Relaxed surfaces of BeTe (F-43m)

Miller indices refer to the conventional cell with roughly a = 5.7 Å. A slab's termination, or an adsorbate's site, needn't be the most stable one. Unless it was free, the lattice is the bulk crystal's, which may come from another functional.

A (110) slab (8 Be and 8 Te atoms), relaxed in r2SCAN:
16
Lattice="4.0011 0 0 0 5.6584 0 0 0 28.2637" pbc="T T F"
Te 2.001 1.446 6.989
Be 0 0.329 7.612
Be 2.001 2.757 9.07
Te 0 4.172 9.145
Te 2.001 1.365 11.117
Be 0 5.604 11.152
Be 2.001 2.774 13.122
Te 0 4.187 13.141
Te 2.001 1.358 15.122
Be 0 5.603 15.142
Be 2.001 2.775 17.111
Te 0 4.194 17.146
Te 2.001 1.343 19.119
Be 0 5.587 19.194
Be 2.001 3.158 20.652
Te 0 4.275 21.275
